Relaxed structures from a DFT study of Fe(CO)5 adsorbed on bare Cu(111)

They can include metastable forms and reference structures, such as a clean host or a free molecule. Learned potentials proposed many of the starting structures, and made any amorphous part.

A slab (5 C, 64 Cu, 1 Fe and 5 O atoms), relaxed in r2SCAN+rVV10 with the first 32 atoms held:
75
Lattice="10.07 0 0 -5.035 8.7209 0 0 0 27" pbc="T T F"
Cu 0 1.454 5
Cu 2.518 1.454 5
Cu 5.035 1.454 5
Cu 7.553 1.454 5
Cu -1.259 3.634 5
Cu 1.259 3.634 5
Cu 3.776 3.634 5
Cu 6.294 3.634 5
Cu -2.518 5.814 5
Cu 0 5.814 5
Cu 2.518 5.814 5
Cu 5.035 5.814 5
Cu -3.776 7.994 5
Cu -1.259 7.994 5
Cu 1.259 7.994 5
Cu 3.776 7.994 5
Cu 1.259 0.727 7.056
Cu 3.776 0.727 7.056
Cu 6.294 0.727 7.056
Cu 8.811 0.727 7.056
Cu 0 2.907 7.056
Cu 2.518 2.907 7.056
Cu 5.035 2.907 7.056
Cu 7.553 2.907 7.056
Cu -1.259 5.087 7.056
Cu 1.259 5.087 7.056
Cu 3.776 5.087 7.056
Cu 6.294 5.087 7.056
Cu -2.518 7.267 7.056
Cu 0 7.267 7.056
Cu 2.518 7.267 7.056
Cu 5.035 7.267 7.056
Cu 2.498 0.006 9.104
Cu 4.989 0.012 9.103
Cu 7.52 0.021 9.081
Cu 10.036 0.022 9.081
Cu 1.237 2.184 9.105
Cu 3.744 2.19 9.087
Cu 6.245 2.192 9.11
Cu 8.772 2.22 9.117
Cu -0.046 4.386 9.106
Cu 2.476 4.376 9.094
Cu 5.011 4.378 9.094
Cu 7.532 4.39 9.112
Cu 6.274 6.544 9.108
Cu -1.293 6.57 9.128
Cu 1.214 6.551 9.106
Cu 3.741 6.561 9.099
Cu -0.049 1.47 11.124
Cu 7.503 1.467 11.123
Cu 1.218 3.625 11.1
Cu 6.241 3.628 11.103
Cu 3.735 3.663 11.099
Cu 2.503 5.839 11.119
Cu 4.966 5.838 11.114
Cu -3.853 8.03 11.093
Cu 1.244 8.033 11.094
Cu 3.73 8.03 11.116
Cu 2.469 1.467 11.19
Cu 4.99 1.47 11.194
Cu -1.307 3.641 11.215
Cu -2.595 5.843 11.192
Cu -0.01 5.848 11.169
Cu -1.306 7.991 11.244
C 3.737 0.804 12.618
Fe -1.277 5.319 13.243
C 0.522 5.541 13.186
C -3.067 5.645 13.237
O 1.618 5.647 13.583
O 5.93 5.803 13.67
O 3.732 0.792 13.781
C -1.313 3.663 13.849
O -1.335 2.637 14.366
C -1.235 6.196 14.769
O -1.207 6.731 15.779

A slab (5 C, 64 Cu, 1 Fe and 5 O atoms), relaxed in r2SCAN+rVV10 with the first 32 atoms held:
75
Lattice="10.07 0 0 -5.035 8.7209 0 0 0 27" pbc="T T F"
Cu 0 1.454 5
Cu 2.518 1.454 5
Cu 5.035 1.454 5
Cu 7.553 1.454 5
Cu -1.259 3.634 5
Cu 1.259 3.634 5
Cu 3.776 3.634 5
Cu 6.294 3.634 5
Cu -2.518 5.814 5
Cu 0 5.814 5
Cu 2.518 5.814 5
Cu 5.035 5.814 5
Cu -3.776 7.994 5
Cu -1.259 7.994 5
Cu 1.259 7.994 5
Cu 3.776 7.994 5
Cu 1.259 0.727 7.056
Cu 3.776 0.727 7.056
Cu 6.294 0.727 7.056
Cu 8.811 0.727 7.056
Cu 0 2.907 7.056
Cu 2.518 2.907 7.056
Cu 5.035 2.907 7.056
Cu 7.553 2.907 7.056
Cu -1.259 5.087 7.056
Cu 1.259 5.087 7.056
Cu 3.776 5.087 7.056
Cu 6.294 5.087 7.056
Cu -2.518 7.267 7.056
Cu 0 7.267 7.056
Cu 2.518 7.267 7.056
Cu 5.035 7.267 7.056
Cu 2.484 0.011 9.096
Cu 5.005 0.029 9.104
Cu 7.513 0.028 9.09
Cu 10.034 0.021 9.095
Cu 1.22 2.206 9.096
Cu 3.757 2.197 9.1
Cu 6.264 2.21 9.067
Cu 8.764 2.216 9.127
Cu -0.045 4.386 9.101
Cu 2.484 4.384 9.085
Cu 5.026 4.365 9.118
Cu 7.515 4.372 9.133
Cu -1.299 6.543 9.111
Cu 1.208 6.554 9.103
Cu 3.742 6.56 9.085
Cu 6.276 6.555 9.112
Cu -0.034 1.46 11.119
Cu 2.478 1.488 11.116
Cu 7.493 1.457 11.145
Cu 1.241 3.674 11.102
Cu 3.716 3.676 11.126
Cu 2.483 5.846 11.117
Cu 4.962 5.838 11.11
Cu -3.837 8.043 11.119
Cu -1.288 8.04 11.099
Cu 1.221 8.008 11.104
Cu 3.725 8.016 11.115
Cu 4.976 1.481 11.174
Cu -1.28 3.654 11.186
Cu 6.263 3.668 11.243
Cu -2.59 5.863 11.193
Cu -0.021 5.859 11.191
C 6.144 2.115 12.608
C -0.703 3.42 13.219
Fe -1.396 5.095 13.243
C -2.617 6.446 13.211
O -0.267 2.417 13.633
O -3.314 7.282 13.639
O 6.255 2.084 13.764
C 0.014 5.986 13.818
O 0.885 6.545 14.318
C -2.105 4.661 14.795
O -2.539 4.396 15.818

A slab (5 C, 64 Cu, 1 Fe and 5 O atoms), relaxed in r2SCAN+rVV10 with the first 32 atoms held:
75
Lattice="10.07 0 0 -5.035 8.7209 0 0 0 27" pbc="T T F"
Cu 0 1.454 5
Cu 2.518 1.454 5
Cu 5.035 1.454 5
Cu 7.553 1.454 5
Cu -1.259 3.634 5
Cu 1.259 3.634 5
Cu 3.776 3.634 5
Cu 6.294 3.634 5
Cu -2.518 5.814 5
Cu 0 5.814 5
Cu 2.518 5.814 5
Cu 5.035 5.814 5
Cu -3.776 7.994 5
Cu -1.259 7.994 5
Cu 1.259 7.994 5
Cu 3.776 7.994 5
Cu 1.259 0.727 7.056
Cu 3.776 0.727 7.056
Cu 6.294 0.727 7.056
Cu 8.811 0.727 7.056
Cu 0 2.907 7.056
Cu 2.518 2.907 7.056
Cu 5.035 2.907 7.056
Cu 7.553 2.907 7.056
Cu -1.259 5.087 7.056
Cu 1.259 5.087 7.056
Cu 3.776 5.087 7.056
Cu 6.294 5.087 7.056
Cu -2.518 7.267 7.056
Cu 0 7.267 7.056
Cu 2.518 7.267 7.056
Cu 5.035 7.267 7.056
Cu 2.485 0.01 9.086
Cu 4.987 0.012 9.109
Cu 7.513 0.043 9.118
Cu 10.048 0.005 9.105
Cu 1.217 2.197 9.094
Cu 3.752 2.199 9.094
Cu 6.273 2.211 9.111
Cu 8.765 2.207 9.106
Cu -0.044 4.373 9.105
Cu 2.483 4.383 9.098
Cu 5.014 4.366 9.107
Cu 7.519 4.391 9.129
Cu 6.275 6.547 9.105
Cu -1.306 6.553 9.104
Cu 1.226 6.564 9.081
Cu 3.742 6.565 9.082
Cu -0.041 1.447 11.1
Cu 4.983 1.449 11.102
Cu 2.476 1.484 11.099
Cu 1.244 3.66 11.117
Cu 3.705 3.66 11.114
Cu -0.015 5.855 11.094
Cu 2.471 5.853 11.116
Cu 4.957 5.853 11.093
Cu 1.211 8.012 11.125
Cu 3.725 8.015 11.126
Cu 7.504 1.469 11.22
Cu -1.266 3.669 11.167
Cu 6.212 3.666 11.187
Cu -3.826 8.009 11.187
Cu -1.303 8.013 11.192
Cu -2.565 5.811 11.253
C -2.557 7.355 12.618
Fe 7.528 3.187 13.243
C -0.739 3.381 13.189
C 5.731 3.476 13.227
O 0.356 3.475 13.589
O 4.654 3.614 13.658
O -2.562 7.36 13.782
C 7.495 1.552 13.907
O 7.474 0.539 14.447
C 7.562 4.131 14.731
O -2.486 4.71 15.715

A slab (5 C, 64 Cu, 1 Fe and 5 O atoms), relaxed in r2SCAN+rVV10 with the first 32 atoms held:
75
Lattice="10.07 0 0 -5.035 8.7209 0 0 0 27" pbc="T T F"
Cu 0 1.454 5
Cu 2.518 1.454 5
Cu 5.035 1.454 5
Cu 7.553 1.454 5
Cu -1.259 3.634 5
Cu 1.259 3.634 5
Cu 3.776 3.634 5
Cu 6.294 3.634 5
Cu -2.518 5.814 5
Cu 0 5.814 5
Cu 2.518 5.814 5
Cu 5.035 5.814 5
Cu -3.776 7.994 5
Cu -1.259 7.994 5
Cu 1.259 7.994 5
Cu 3.776 7.994 5
Cu 1.259 0.727 7.056
Cu 3.776 0.727 7.056
Cu 6.294 0.727 7.056
Cu 8.811 0.727 7.056
Cu 0 2.907 7.056
Cu 2.518 2.907 7.056
Cu 5.035 2.907 7.056
Cu 7.553 2.907 7.056
Cu -1.259 5.087 7.056
Cu 1.259 5.087 7.056
Cu 3.776 5.087 7.056
Cu 6.294 5.087 7.056
Cu -2.518 7.267 7.056
Cu 0 7.267 7.056
Cu 2.518 7.267 7.056
Cu 5.035 7.267 7.056
Cu 2.48 0.023 9.096
Cu 4.997 0.021 9.098
Cu 7.515 0.02 9.092
Cu 10.032 0.021 9.096
Cu 1.222 2.202 9.095
Cu 3.738 2.202 9.096
Cu 6.256 2.204 9.098
Cu 8.774 2.205 9.101
Cu -0.041 4.38 9.104
Cu 2.48 4.383 9.095
Cu 4.999 4.381 9.101
Cu 7.516 4.38 9.101
Cu -1.295 6.563 9.094
Cu 1.222 6.562 9.095
Cu 3.738 6.561 9.095
Cu 6.255 6.562 9.094
Cu -0.043 1.479 11.123
Cu 2.47 1.482 11.128
Cu 4.984 1.48 11.125
Cu 7.505 1.476 11.115
Cu 1.213 3.661 11.125
Cu 3.728 3.661 11.128
Cu 6.249 3.66 11.137
Cu -2.565 5.847 11.114
Cu -0.045 5.844 11.123
Cu 2.471 5.84 11.128
Cu 4.985 5.843 11.124
Cu -3.823 8.022 11.126
Cu -1.307 8.023 11.126
Cu 1.213 8.021 11.126
Cu 3.728 8.021 11.125
Cu -1.311 3.661 11.152
O -0.358 1.607 14.236
O 5.597 1.583 14.245
O -0.387 5.713 14.23
O 5.57 5.683 14.25
C -1.167 2.404 14.366
C 6.397 2.388 14.37
C -1.184 4.905 14.362
C 6.38 4.888 14.374
Fe 7.643 3.646 14.691
C 7.648 3.646 16.475
O 7.651 3.646 17.617

A slab (5 C, 64 Cu, 1 Fe and 5 O atoms), relaxed in r2SCAN+rVV10 with the first 32 atoms held:
75
Lattice="10.07 0 0 -5.035 8.7209 0 0 0 27" pbc="T T F"
Cu 0 1.454 5
Cu 2.518 1.454 5
Cu 5.035 1.454 5
Cu 7.553 1.454 5
Cu -1.259 3.634 5
Cu 1.259 3.634 5
Cu 3.776 3.634 5
Cu 6.294 3.634 5
Cu -2.518 5.814 5
Cu 0 5.814 5
Cu 2.518 5.814 5
Cu 5.035 5.814 5
Cu -3.776 7.994 5
Cu -1.259 7.994 5
Cu 1.259 7.994 5
Cu 3.776 7.994 5
Cu 1.259 0.727 7.056
Cu 3.776 0.727 7.056
Cu 6.294 0.727 7.056
Cu 8.811 0.727 7.056
Cu 0 2.907 7.056
Cu 2.518 2.907 7.056
Cu 5.035 2.907 7.056
Cu 7.553 2.907 7.056
Cu -1.259 5.087 7.056
Cu 1.259 5.087 7.056
Cu 3.776 5.087 7.056
Cu 6.294 5.087 7.056
Cu -2.518 7.267 7.056
Cu 0 7.267 7.056
Cu 2.518 7.267 7.056
Cu 5.035 7.267 7.056
Cu 2.485 0.01 9.087
Cu 4.987 0.012 9.11
Cu 7.513 0.041 9.117
Cu 10.048 0.005 9.105
Cu 1.217 2.197 9.094
Cu 3.752 2.199 9.094
Cu 6.273 2.211 9.111
Cu 8.765 2.206 9.106
Cu -0.045 4.372 9.106
Cu 2.483 4.382 9.099
Cu 5.014 4.365 9.108
Cu 7.518 4.391 9.128
Cu 6.275 6.547 9.105
Cu -1.305 6.553 9.104
Cu 1.226 6.563 9.081
Cu 3.742 6.564 9.081
Cu -0.041 1.447 11.1
Cu 4.982 1.449 11.102
Cu 2.476 1.483 11.099
Cu 1.243 3.659 11.118
Cu 3.706 3.659 11.114
Cu -0.015 5.854 11.094
Cu 2.471 5.851 11.116
Cu 4.957 5.852 11.093
Cu 1.21 8.01 11.123
Cu 3.726 8.013 11.125
Cu 7.504 1.464 11.217
Cu -1.268 3.668 11.169
Cu 6.214 3.665 11.189
Cu -2.566 5.811 11.247
Cu -3.826 8.009 11.189
Cu -1.304 8.012 11.193
C -2.557 7.348 12.618
Fe 7.529 3.158 13.243
C -0.742 3.377 13.191
C 5.736 3.47 13.231
O 0.353 3.483 13.589
O 4.661 3.62 13.662
O -2.562 7.342 13.782
C 7.496 1.507 13.865
O 7.475 0.484 14.388
C 7.562 4.053 14.76
O -2.486 4.599 15.764

A slab (5 C, 64 Cu, 1 Fe and 5 O atoms), relaxed in r2SCAN+rVV10 with the first 32 atoms held:
75
Lattice="10.07 0 0 -5.035 8.7209 0 0 0 27" pbc="T T F"
Cu 0 1.454 5
Cu 2.518 1.454 5
Cu 5.035 1.454 5
Cu 7.553 1.454 5
Cu -1.259 3.634 5
Cu 1.259 3.634 5
Cu 3.776 3.634 5
Cu 6.294 3.634 5
Cu -2.518 5.814 5
Cu 0 5.814 5
Cu 2.518 5.814 5
Cu 5.035 5.814 5
Cu -3.776 7.994 5
Cu -1.259 7.994 5
Cu 1.259 7.994 5
Cu 3.776 7.994 5
Cu 1.259 0.727 7.056
Cu 3.776 0.727 7.056
Cu 6.294 0.727 7.056
Cu 8.811 0.727 7.056
Cu 0 2.907 7.056
Cu 2.518 2.907 7.056
Cu 5.035 2.907 7.056
Cu 7.553 2.907 7.056
Cu -1.259 5.087 7.056
Cu 1.259 5.087 7.056
Cu 3.776 5.087 7.056
Cu 6.294 5.087 7.056
Cu -2.518 7.267 7.056
Cu 0 7.267 7.056
Cu 2.518 7.267 7.056
Cu 5.035 7.267 7.056
Cu 2.479 0.021 9.094
Cu 4.998 0.021 9.096
Cu 7.516 0.022 9.097
Cu 10.033 0.021 9.094
Cu 1.221 2.209 9.106
Cu 3.74 2.201 9.094
Cu 6.257 2.203 9.097
Cu 8.773 2.202 9.094
Cu -0.031 4.379 9.107
Cu 2.474 4.379 9.107
Cu 4.997 4.383 9.095
Cu 7.514 4.383 9.093
Cu -1.297 6.562 9.094
Cu 1.22 6.564 9.094
Cu 3.74 6.562 9.095
Cu 6.256 6.562 9.095
Cu -0.05 1.477 11.115
Cu 2.474 1.479 11.117
Cu 4.989 1.481 11.127
Cu 7.504 1.48 11.128
Cu -1.311 3.662 11.117
Cu 3.733 3.658 11.118
Cu 6.247 3.662 11.127
Cu -2.567 5.841 11.124
Cu -0.049 5.846 11.118
Cu 2.471 5.846 11.116
Cu 4.988 5.842 11.127
Cu -3.825 8.02 11.124
Cu -1.306 8.022 11.123
Cu 1.213 8.024 11.126
Cu 3.729 8.022 11.131
Cu 1.21 3.66 11.19
O 2.218 0.888 14.241
O 0.051 6.252 14.223
O 8.509 2.488 14.303
O 3.828 4.651 14.291
C 1.793 1.937 14.396
C -0.509 2.91 14.438
C 2.776 4.23 14.43
C 0.476 5.204 14.385
Fe 1.134 3.572 14.748
C 1.135 3.579 16.533
O 1.134 3.584 17.675

A slab (5 C, 64 Cu, 1 Fe and 5 O atoms), relaxed in rev-vdW-DF2 with the first 32 atoms held:
75
Lattice="10.204 0 0 -5.102 8.8369 0 0 0 27.3591" pbc="T T F"
Cu 0 1.473 5.066
Cu 2.551 1.473 5.066
Cu 5.102 1.473 5.066
Cu 7.653 1.473 5.066
Cu -1.276 3.682 5.066
Cu 1.276 3.682 5.066
Cu 3.826 3.682 5.066
Cu 6.378 3.682 5.066
Cu -2.551 5.891 5.066
Cu 0 5.891 5.066
Cu 2.551 5.891 5.066
Cu 5.102 5.891 5.066
Cu -3.826 8.1 5.066
Cu -1.276 8.1 5.066
Cu 1.276 8.1 5.066
Cu 3.826 8.1 5.066
Cu 1.276 0.737 7.15
Cu 3.826 0.737 7.15
Cu 6.378 0.737 7.15
Cu 8.928 0.737 7.15
Cu 0 2.946 7.15
Cu 2.551 2.946 7.15
Cu 5.102 2.946 7.15
Cu 7.653 2.946 7.15
Cu -1.276 5.155 7.15
Cu 1.276 5.155 7.15
Cu 3.826 5.155 7.15
Cu 6.378 5.155 7.15
Cu -2.551 7.364 7.15
Cu 0 7.364 7.15
Cu 2.552 7.364 7.15
Cu 5.102 7.364 7.15
Cu 2.517 0.02 9.217
Cu 5.068 0.018 9.215
Cu 7.619 0.018 9.213
Cu 10.17 0.019 9.216
Cu 1.242 2.229 9.216
Cu 3.791 2.228 9.214
Cu 6.343 2.231 9.218
Cu 8.895 2.228 9.214
Cu -0.034 4.438 9.215
Cu 2.517 4.438 9.215
Cu 5.071 4.436 9.221
Cu 7.617 4.436 9.217
Cu -1.308 6.647 9.214
Cu 1.242 6.646 9.216
Cu 3.792 6.646 9.215
Cu 6.342 6.648 9.214
Cu -0.04 1.496 11.274
Cu 2.508 1.496 11.278
Cu 5.058 1.495 11.269
Cu 7.611 1.494 11.266
Cu -1.317 3.705 11.271
Cu 1.234 3.705 11.278
Cu 3.784 3.704 11.272
Cu 6.341 3.703 11.299
Cu -2.594 5.917 11.267
Cu -0.041 5.914 11.276
Cu 2.509 5.913 11.277
Cu 5.06 5.916 11.271
Cu -3.869 8.123 11.277
Cu -1.318 8.123 11.277
Cu 1.235 8.123 11.276
Cu 3.784 8.124 11.276
O 4.878 5.427 14.541
O 5.177 1.337 14.591
O -0.937 1.658 14.578
O -1.245 5.744 14.646
C 5.915 2.198 14.789
C 8.404 2.394 14.774
C 5.734 4.686 14.751
C -1.985 4.882 14.822
Fe 7.063 3.538 15.152
C 7.041 3.532 16.951
O 7.025 3.527 18.101

A slab (5 C, 64 Cu, 1 Fe and 5 O atoms), relaxed in vdW-DF2 with the first 32 atoms held:
75
Lattice="10.6168 0 0 -5.3084 9.1944 0 0 0 28.4661" pbc="T T F"
Cu 0 1.533 5.271
Cu 2.655 1.533 5.271
Cu 5.308 1.533 5.271
Cu 7.963 1.533 5.271
Cu -1.327 3.831 5.271
Cu 1.327 3.831 5.271
Cu 3.981 3.831 5.271
Cu 6.636 3.831 5.271
Cu -2.655 6.13 5.271
Cu 0 6.13 5.271
Cu 2.655 6.13 5.271
Cu 5.308 6.13 5.271
Cu -3.981 8.428 5.271
Cu -1.327 8.428 5.271
Cu 1.327 8.428 5.271
Cu 3.981 8.428 5.271
Cu 1.327 0.766 7.439
Cu 3.981 0.766 7.439
Cu 6.636 0.766 7.439
Cu 9.289 0.766 7.439
Cu 0 3.065 7.439
Cu 2.655 3.065 7.439
Cu 5.308 3.065 7.439
Cu 7.963 3.065 7.439
Cu -1.327 5.363 7.439
Cu 1.327 5.363 7.439
Cu 3.981 5.363 7.439
Cu 6.636 5.363 7.439
Cu -2.655 7.662 7.439
Cu 0 7.662 7.439
Cu 2.655 7.662 7.439
Cu 5.308 7.662 7.439
Cu 2.63 0.013 9.59
Cu 5.285 0.012 9.589
Cu 7.941 0.01 9.585
Cu 10.594 0.012 9.59
Cu 1.305 2.311 9.588
Cu 3.957 2.312 9.589
Cu 6.612 2.312 9.586
Cu 9.27 2.31 9.583
Cu -0.022 4.61 9.588
Cu 2.631 4.611 9.588
Cu 5.284 4.612 9.588
Cu 7.94 4.611 9.584
Cu -1.35 6.91 9.587
Cu 1.306 6.908 9.588
Cu 3.959 6.909 9.59
Cu 6.61 6.911 9.588
Cu -0.022 1.545 11.747
Cu 2.63 1.546 11.747
Cu 5.285 1.545 11.736
Cu 7.944 1.542 11.727
Cu -1.353 3.839 11.733
Cu 1.305 3.841 11.742
Cu 3.959 3.845 11.745
Cu 6.614 3.848 11.733
Cu -2.68 6.144 11.732
Cu -0.022 6.142 11.736
Cu 2.633 6.141 11.746
Cu -4.005 8.441 11.749
Cu -1.351 8.441 11.742
Cu 1.306 8.44 11.74
Cu 3.959 8.441 11.748
Cu 5.285 6.143 11.75
O 6.007 1.799 14.992
O -0.48 5.654 14.99
C 6.82 2.536 15.348
C -1.271 4.894 15.347
O -0.488 1.528 15.608
C -1.265 2.359 15.772
O 6.053 5.881 15.773
C 6.837 5.047 15.874
Fe 8.098 3.699 16.001
C 8.133 3.66 17.851
O 8.153 3.635 19.002

The free adsorbate (5 C, 1 Fe and 5 O atoms), relaxed in rev-vdW-DF2:
11
pbc="F F F"
Fe -0.001 0.001 -0.001
C -1.272 -1.196 -0.431
O -2.084 -1.96 -0.707
C 0.814 -0.302 -1.574
O 1.337 -0.499 -2.581
C 1.267 1.204 0.422
O 2.076 1.974 0.692
C -1.257 1.277 0.147
O -2.062 2.095 0.243
C 0.447 -0.982 1.434
O 0.733 -1.613 2.354

The free adsorbate (5 C, 1 Fe and 5 O atoms), relaxed in vdW-DF2:
11
pbc="F F F"
Fe 0 0.001 -0.001
C -1.306 -1.23 -0.439
O -2.119 -1.995 -0.711
C 0.834 -0.306 -1.619
O 1.357 -0.498 -2.628
C 1.303 1.234 0.436
O 2.114 2.001 0.708
C -1.291 1.312 0.146
O -2.098 2.13 0.238
C 0.459 -1.009 1.474
O 0.746 -1.64 2.395

A slab (5 C, 64 Cu, 1 Fe and 5 O atoms), relaxed in rev-vdW-DF2 with the first 32 atoms held:
75
Lattice="10.204 0 0 -5.102 8.8369 0 0 0 27.3591" pbc="T T F"
Cu 0 1.473 5.066
Cu 2.551 1.473 5.066
Cu 5.102 1.473 5.066
Cu 7.653 1.473 5.066
Cu -1.276 3.682 5.066
Cu 1.276 3.682 5.066
Cu 3.826 3.682 5.066
Cu 6.378 3.682 5.066
Cu -2.551 5.891 5.066
Cu 0 5.891 5.066
Cu 2.551 5.891 5.066
Cu 5.102 5.891 5.066
Cu -3.826 8.1 5.066
Cu -1.276 8.1 5.066
Cu 1.276 8.1 5.066
Cu 3.826 8.1 5.066
Cu 1.276 0.737 7.15
Cu 3.826 0.737 7.15
Cu 6.378 0.737 7.15
Cu 8.928 0.737 7.15
Cu 0 2.946 7.15
Cu 2.551 2.946 7.15
Cu 5.102 2.946 7.15
Cu 7.653 2.946 7.15
Cu -1.276 5.155 7.15
Cu 1.276 5.155 7.15
Cu 3.826 5.155 7.15
Cu 6.378 5.155 7.15
Cu -2.551 7.364 7.15
Cu 0 7.364 7.15
Cu 2.552 7.364 7.15
Cu 5.102 7.364 7.15
Cu 2.521 0.007 9.206
Cu 5.055 0.009 9.227
Cu 7.615 0.045 9.238
Cu 10.184 0.003 9.223
Cu 1.236 2.223 9.206
Cu 3.804 2.226 9.208
Cu 6.359 2.24 9.234
Cu 8.882 2.237 9.229
Cu -0.048 4.429 9.224
Cu 2.519 4.443 9.206
Cu 5.087 4.422 9.226
Cu -1.321 6.638 9.223
Cu 6.361 6.633 9.224
Cu 1.245 6.651 9.198
Cu 3.793 6.651 9.199
Cu 7.62 4.447 9.259
Cu -0.035 1.467 11.243
Cu 2.513 1.503 11.244
Cu 5.051 1.467 11.246
Cu 1.267 3.707 11.241
Cu 3.755 3.707 11.243
Cu -0.009 5.929 11.241
Cu 5.026 5.927 11.239
Cu -1.271 3.717 11.334
Cu 6.293 3.714 11.349
Cu 2.508 5.927 11.265
Cu -3.876 8.115 11.336
Cu -1.314 8.119 11.339
Cu 1.232 8.117 11.272
Cu 3.779 8.121 11.272
Cu 7.609 1.49 11.376
Cu -2.596 5.883 11.402
C -2.586 7.441 12.765
Fe 7.626 3.203 13.417
C -0.765 3.402 13.4
C 5.818 3.48 13.424
O 0.323 3.497 13.833
O 4.744 3.61 13.877
O -2.592 7.455 13.937
C 7.603 1.563 14.099
O 7.589 0.553 14.661
C 7.651 4.161 14.908
O -2.538 4.745 15.9

A slab (5 C, 64 Cu, 1 Fe and 5 O atoms), relaxed in vdW-DF2 with the first 32 atoms held:
75
Lattice="10.6168 0 0 -5.3084 9.1944 0 0 0 28.4661" pbc="T T F"
Cu 0 1.533 5.271
Cu 2.655 1.533 5.271
Cu 5.308 1.533 5.271
Cu 7.963 1.533 5.271
Cu -1.327 3.831 5.271
Cu 1.327 3.831 5.271
Cu 3.981 3.831 5.271
Cu 6.636 3.831 5.271
Cu -2.655 6.13 5.271
Cu 0 6.13 5.271
Cu 2.655 6.13 5.271
Cu 5.308 6.13 5.271
Cu -3.981 8.428 5.271
Cu -1.327 8.428 5.271
Cu 1.327 8.428 5.271
Cu 3.981 8.428 5.271
Cu 1.327 0.766 7.439
Cu 3.981 0.766 7.439
Cu 6.636 0.766 7.439
Cu 9.289 0.766 7.439
Cu 0 3.065 7.439
Cu 2.655 3.065 7.439
Cu 5.308 3.065 7.439
Cu 7.963 3.065 7.439
Cu -1.327 5.363 7.439
Cu 1.327 5.363 7.439
Cu 3.981 5.363 7.439
Cu 6.636 5.363 7.439
Cu -2.655 7.662 7.439
Cu 0 7.662 7.439
Cu 2.655 7.662 7.439
Cu 5.308 7.662 7.439
Cu 5.29 0.015 9.568
Cu 7.93 0.05 9.607
Cu 1.304 2.314 9.562
Cu 3.969 2.31 9.564
Cu 6.623 2.326 9.615
Cu 9.241 2.325 9.6
Cu -0.058 4.601 9.611
Cu 2.629 4.624 9.557
Cu 5.317 4.592 9.597
Cu 7.935 4.596 9.6
Cu -3.995 6.925 9.626
Cu -1.354 6.901 9.583
Cu 1.299 6.912 9.572
Cu 3.951 6.913 9.563
Cu -2.702 9.191 9.623
Cu 5.301 9.181 9.606
Cu -0.016 1.547 11.628
Cu 5.271 1.518 11.698
Cu 2.651 1.573 11.693
Cu 1.323 3.865 11.684
Cu 3.922 3.851 11.67
Cu -2.641 6.119 11.716
Cu 5.241 6.146 11.667
Cu -0.008 6.153 11.739
Cu 2.616 6.151 11.73
Cu -1.313 8.433 11.716
Cu 1.296 8.434 11.74
Cu 3.913 8.435 11.703
Cu -1.333 3.863 11.85
Cu 6.611 3.855 11.846
Cu 7.92 1.536 11.868
Cu -3.999 8.435 11.903
C -4.009 8.405 13.83
Fe 7.932 3.206 14.118
C 6.149 3.749 14.09
C -0.9 2.75 14.184
O 0.167 2.446 14.537
O 5.091 4.051 14.484
O -4.016 8.355 14.972
C 7.483 1.733 15.098
C -2.355 4.593 15.261
O 7.214 0.828 15.763
O -2.16 5.449 16.01
